Relaxed crystal structures

Bi2O3 (P42), relaxed in r2SCAN:
{"group": "P4_2", "cell": {"a": 6.96, "c": 4.66}, "sites": [["Bi", "4d", 0.256, 0.1319, 0], ["O", "4d", 0.1455, 0.1396, 0.4251], ["O", "2c", 0, 0.5, 0.676]]}

Bi2O3 (P42), relaxed in r2SCANh:
{"group": "P4_2", "cell": {"a": 6.94, "c": 4.656}, "sites": [["Bi", "4d", 0.2562, 0.1317, 0], ["O", "4d", 0.1446, 0.14, 0.4221], ["O", "2c", 0, 0.5, 0.6741]]}

Bi2O3 (R3), relaxed in r2SCAN:
{"group": "R3", "cell": {"a": 11.571, "c": 7.429}, "sites": [["Bi", "9b", 0.2589, 0.1596, 0.27], ["Bi", "9b", 0.8488, 0.7517, 0.753], ["O", "9b", 0.3038, 0.264, 0.5127], ["O", "9b", 0.7615, 0.7595, 0.4924], ["O", "9b", 0.4543, 0.2193, 0.2112]]}

Bi2O3 (P63), relaxed in r2SCAN:
{"group": "P6_3", "cell": {"a": 11.172, "c": 4.07}, "sites": [["Bi", "2b", "1/3", "2/3", 0.285], ["Bi", "6c", 0.6159, 0.6423, -0.0529], ["O", "6c", 0.5204, 0.5793, 0.4487], ["O", "6c", 0.5139, 0.7558, -0.0306]]}

Bi2O3 (P3), no spin, relaxed in r2SCAN:
{"group": "P3", "cell": {"a": 8.002, "c": 5.473}, "sites": [["Bi", "3d", 0.1554, 0.3701, 0], ["Bi", "3d", 0.3925, 0.2114, 0.5513], ["O", "3d", 0.3543, 0.4279, 0.7167], ["O", "3d", 0.2722, 0.2479, 0.2157], ["O", "1b", "1/3", "2/3", 0.1206], ["O", "1c", "2/3", "1/3", 0.3302], ["O", "1c", "2/3", "1/3", 0.7767]]}

Bi2O3 (P32), relaxed in r2SCAN:
{"group": "P3_2", "cell": {"a": 7.01, "c": 7.285}, "sites": [["Bi", "3a", 0.4669, 0.1211, 0.257], ["Bi", "3a", 0.352, 0.9056, 0.7144], ["O", "3a", 0.7955, 0.4269, 0.1796], ["O", "3a", 0.5046, 0.7112, 0.768], ["O", "3a", 0.6271, -0.0182, 0.0991]]}

Bi2O3 (Fdd2), no spin, relaxed in r2SCAN:
{"group": "Fdd2", "cell": {"a": 8.197, "b": 9.986, "c": 8.653}, "sites": [["Bi", "16b", 0.0257, 0.2089, 0], ["O", "16b", 0.0353, 0.135, 0.7618], ["O", "8a", 0, 0, 0.1175]]}

Bi2O3 (P3221), relaxed in r2SCAN:
{"group": "P3_221", "cell": {"a": 7.226, "c": 7.445}, "sites": [["Bi", "6c", 0.4655, 0.146, 0.9513], ["O", "6c", 0.7955, 0.3564, 0.8951], ["O", "3a", 0.5801, 0, "2/3"]]}

Bi2O3 (P31), no spin, relaxed in r2SCAN:
{"group": "P3_1", "cell": {"a": 6.157, "c": 7.937}, "sites": [["Bi", "3a", 0.0329, 0.3793, 0.882], ["Bi", "3a", 0.6551, 0.6123, 0.7217], ["O", "3a", 0.2286, 0.4683, 0.149], ["O", "3a", 0.6521, 0.4256, -0.0232], ["O", "3a", 0.2856, 0.3234, 0.7145]]}

Bi2O3 (P42/m), relaxed in r2SCAN:
{"group": "P4_2/m", "cell": {"a": 5.567, "c": 5.733}, "sites": [["Bi", "4j", 0.2582, 0.2038, 0], ["O", "2e", 0, 0, 0.25], ["O", "4i", 0, 0.5, 0.2663]]}

Bi2O3 (P3), relaxed in r2SCAN:
{"group": "P3", "cell": {"a": 8.757, "c": 4.625}, "sites": [["Bi", "3d", 0.3857, 0.1157, 0.77], ["Bi", "3d", 0.6597, 0.9005, 0.171], ["O", "3d", 0.2447, 0.1016, 0.1557], ["O", "3d", 0.6715, 0.8222, 0.7412], ["O", "3d", 0.5636, 0.067, -0.0048]]}

Bi2O3 (P62), relaxed in r2SCAN:
{"group": "P6_2", "cell": {"a": 9.982, "c": 3.863}, "sites": [["Bi", "6c", 0.0792, 0.3812, 0], ["O", "3b", 0.5, 0.5, 0.3242], ["O", "6c", 0.1338, 0.8211, 0.9431]]}
